Relaxed surfaces of ScMgAl2 (P4/mmm)

Miller indices refer to the conventional cell with roughly a = 4.2 Å, c = 4.2 Å. A slab's termination, or an adsorbate's site, needn't be the most stable one. Unless it was free, the lattice is the bulk crystal's, which may come from another functional.

A (211) slab (28 Al, 14 Mg and 14 Sc atoms), relaxed in r2SCAN+rVV10:
56
Lattice="5.9274 0 0 0.145 14.548 0 0 0 26.9259" pbc="T T F"
Mg 1.441 0.238 7.425
Al 4.66 14.291 7.573
Sc 0.281 12.118 8.349
Al 3.066 4.743 8.432
Sc 0.088 5.012 8.358
Al 3.272 12.062 8.385
Mg 4.516 2.342 8.818
Mg 4.628 9.598 8.956
Al 1.548 2.534 9.189
Al 1.727 9.679 9.167
Sc 3.072 7.193 9.984
Al 0.153 14.52 10.032
Sc 3.111 14.542 10.025
Al 0.143 7.272 10.085
Mg 1.54 4.838 10.923
Al 4.508 4.797 10.863
Mg 1.678 12.097 10.909
Al 4.621 12.084 10.868
Al 2.999 2.409 11.666
Sc 5.942 2.382 11.729
Sc 0.141 9.697 11.737
Al 3.123 9.66 11.678
Al 1.608 7.249 12.579
Mg 4.564 7.246 12.616
Al 1.657 14.513 12.597
Mg 4.612 14.51 12.611
Al 0.109 4.799 13.463
Sc 3.072 4.799 13.463
Al 0.181 12.073 13.463
Sc 3.145 12.073 13.463
Al 4.537 2.35 14.347
Mg 1.581 2.353 14.31
Mg 1.677 9.637 14.315
Al 4.633 9.634 14.329
Sc 0.203 7.217 15.197
Sc 0.221 14.45 15.189
Al 3.167 14.487 15.248
Al 3.145 7.19 15.26
Mg 4.605 4.761 16.003
Mg 4.612 12.05 16.017
Al 1.637 4.802 16.063
Al 1.669 12.063 16.058
Al 0.075 2.327 16.841
Sc 3.073 2.406 16.942
Al 0.21 9.627 16.894
Sc 3.179 9.605 16.901
Al 4.596 7.065 17.737
Al 4.563 14.468 17.759
Mg 1.517 0.001 17.97
Mg 1.629 7.257 18.108
Al 3.079 4.856 18.494
Al 3.018 12.084 18.54
Sc 0.129 4.587 18.568
Sc 6.009 12.029 18.577
Al 1.63 9.856 19.353
Mg 4.704 9.361 19.501
